Relaxed crystal structures

K3Mo2O7Br (P63/mmc), relaxed in r2SCAN+rVV10:
{"group": "P6_3/mmc", "cell": {"a": 5.912, "c": 15.559}, "sites": [["K", "2c", "1/3", "2/3", 0.25], ["K", "4f", "1/3", "2/3", 0.5419], ["Mo", "4e", 0, 0, 0.1296], ["O", "2b", 0, 0, 0.25], ["O", "12k", 0.1592, 0.3184, 0.0911], ["Br", "2d", "1/3", "2/3", 0.75]]}

MoO2Cl2 (Fmm2), relaxed in r2SCAN+rVV10:
{"group": "Fmm2", "cell": {"a": 13.723, "b": 5.49, "c": 5.537}, "sites": [["Mo", "4a", 0, 0, 0], ["O", "8c", 0, 0.2442, 0.1951], ["Cl", "8d", 0.1626, 0, 0.9061]]}

MoO2F2 (Fmm2), relaxed in r2SCAN+rVV10:
{"group": "Fmm2", "cell": {"a": 8.148, "b": 5.521, "c": 5.601}, "sites": [["Mo", "4a", 0, 0, 0], ["O", "8c", 0, 0.2439, 0.1887], ["F", "8d", 0.2187, 0, 0.9105]]}

MoO2F2 (Fmm2), relaxed in r2SCAN:
{"group": "Fmm2", "cell": {"a": 8.463, "b": 5.566, "c": 5.626}, "sites": [["Mo", "4a", 0, 0, 0], ["O", "8c", 0, 0.2414, 0.1883], ["F", "8d", 0.2099, 0, 0.9081]]}

MoO2Cl2·H2O (Pmn21), relaxed in r2SCAN+rVV10:
{"group": "Pmn2_1", "cell": {"a": 9.136, "b": 3.857, "c": 6.818}, "sites": [["Mo", "2a", 0, 0.3242, 0], ["O", "2a", 0, 0.7715, 0.968], ["O", "2a", 0, 0.283, 0.2447], ["O", "2a", 0, 0.2589, 0.6657], ["Cl", "4b", 0.2484, 0.2393, 0.9381], ["H", "4b", 0.0852, 0.3172, 0.5877]]}

MoO2F (Cmcm), relaxed in r2SCAN+rVV10:
{"group": "Cmcm", "cell": {"a": 4.047, "b": 13.282, "c": 3.737}, "sites": [["Mo", "4c", 0, 0.1071, 0.25], ["O", "4c", 0, 0.232, 0.25], ["O", "4c", 0, 0.935, 0.25], ["F", "4c", 0, 0.5899, 0.25]]}

VMoO4F2 (P-1), relaxed in r2SCAN+rVV10:
{"group": "P-1", "cell": {"a": 5.356, "b": 5.361, "c": 7.013, "alpha": 101.86, "beta": 78.04, "gamma": 94.62}, "sites": [["Mo", "2i", 0.0732, 0.1794, 0.2127], ["V", "2i", 0.5698, 0.6775, 0.2149], ["O", "2i", 0.0128, 0.2403, 0.4591], ["O", "2i", 0.5107, 0.7363, 0.4472], ["O", "2i", 0.8456, 0.9123, 0.1361], ["O", "2i", 0.336, 0.4051, 0.1354], ["F", "2i", 0.3319, 0.9187, 0.1747], ["F", "2i", 0.8294, 0.4182, 0.1765]]}

V2MoO6F4 (Fmm2), relaxed in r2SCAN+rVV10:
{"group": "Fmm2", "cell": {"a": 24.329, "b": 5.255, "c": 5.31}, "sites": [["Mo", "4a", 0, 0, 0], ["V", "8d", 0.1687, 0, 0.0176], ["O", "8c", 0, 0.2468, 0.2246], ["O", "16e", 0.1578, 0.2466, 0.2043], ["F", "8d", 0.0766, 0, 0.9511], ["F", "8d", 0.2387, 0, 0.9765]]}

CrMoO4F4 (Amm2), relaxed in r2SCAN+rVV10:
{"group": "Amm2", "cell": {"a": 7.912, "b": 5.561, "c": 5.694}, "sites": [["Mo", "2a", 0, 0, 0], ["Cr", "2b", 0.5, 0, 0.5099], ["O", "4d", 0, 0.2418, 0.1859], ["O", "4e", 0.5, 0.2258, 0.6727], ["F", "4c", 0.2236, 0, 0.9065], ["F", "4c", 0.2979, 0, 0.3953]]}

VMoO4F2 (P21/m), relaxed in r2SCAN+rVV10:
{"group": "P2_1/m", "cell": {"a": 6.947, "b": 3.645, "c": 7.867, "beta": 106.35}, "sites": [["V", "2e", 0.2168, 0.25, 0.3035], ["Mo", "2e", 0.2051, 0.25, 0.8005], ["O", "2e", 0.4507, 0.25, 0.3598], ["O", "2e", 0.4539, 0.25, 0.8659], ["O", "2e", 0.8632, 0.25, 0.7162], ["O", "2e", 0.8654, 0.25, 0.2177], ["F", "2e", 0.1725, 0.25, 0.0451], ["F", "2e", 0.1758, 0.25, 0.5408]]}

VMoO4F3 (Cmc21), relaxed in r2SCAN+rVV10:
{"group": "Cmc2_1", "cell": {"a": 5.322, "b": 15.869, "c": 5.438}, "sites": [["Mo", "4a", 0, 0.3726, 0], ["V", "4a", 0, 0.1264, 0.0138], ["O", "8b", 0.2493, 0.3663, 0.1972], ["O", "8b", 0.245, 0.1352, 0.196], ["F", "4a", 0, 0.2487, 0.9309], ["F", "4a", 0, 0.4858, 0.9335], ["F", "4a", 0, 0.0195, 0.9466]]}

V2MoO6F4 (Cmc21), relaxed in r2SCAN+rVV10:
{"group": "Cmc2_1", "cell": {"a": 5.26, "b": 23.692, "c": 5.324}, "sites": [["Mo", "4a", 0, 0.4122, 0], ["V", "4a", 0, 0.2455, 0.0123], ["V", "4a", 0, 0.0929, 0.0195], ["O", "8b", 0.2523, 0.4141, 0.2021], ["O", "8b", 0.2445, 0.2402, 0.1971], ["O", "8b", 0.2477, 0.1053, 0.2011], ["F", "4a", 0, 0.4848, 0.882], ["F", "4a", 0, 0.3272, 1.0075], ["F", "4a", 0, 0.1711, 0.8806], ["F", "4a", 0, 0.0197, 1.0111]]}

V2MoO6F4 (P21), relaxed in r2SCAN+rVV10:
{"group": "P2_1", "cell": {"a": 5.194, "b": 5.238, "c": 12.232, "beta": 102.42}, "sites": [["Mo", "2a", 0.4194, 0, 0.822], ["V", "2a", 0.256, 0.0097, 0.4912], ["V", "2a", 0.1044, 0.0203, 0.1882], ["O", "2a", 0.7097, 0.1591, 0.827], ["O", "2a", 0.2059, 0.2479, 0.8238], ["O", "2a", 0.5245, 0.1606, 0.4811], ["O", "2a", 0.035, 0.2322, 0.481], ["O", "2a", 0.4003, 0.1564, 0.2101], ["O", "2a", 0.9109, 0.2493, 0.2147], ["F", "2a", 0.4647, 0.8827, 0.9658], ["F", "2a", 0.3373, 0.0054, 0.6534], ["F", "2a", 0.1631, 0.8804, 0.3431], ["F", "2a", 0.0189, 0.0122, 0.0432]]}

V2MoO6F4 (P21), relaxed in r2SCAN+rVV10:
{"group": "P2_1", "cell": {"a": 5.222, "b": 5.027, "c": 12.53, "beta": 103.66}, "sites": [["Mo", "2a", 0.4039, 0.045, 0.8129], ["V", "2a", 0.2634, -0.0195, 0.4749], ["V", "2a", 0.132, 0.0494, 0.1755], ["O", "2a", 0.7028, 0.212, 0.8383], ["O", "2a", 0.191, 0.2979, 0.8282], ["O", "2a", 0.4667, 0.2438, 0.4698], ["O", "2a", 0.1825, 0.8876, 0.35], ["O", "2a", 0.4254, 0.2052, 0.2252], ["O", "2a", 0.0503, 0.1289, 0.0514], ["F", "2a", 0.4299, 0.8842, 0.9469], ["F", "2a", 0.3216, 0.0858, 0.6555], ["F", "2a", -0.037, 0.1986, 0.4746], ["F", "2a", 0.9321, 0.2961, 0.235]]}
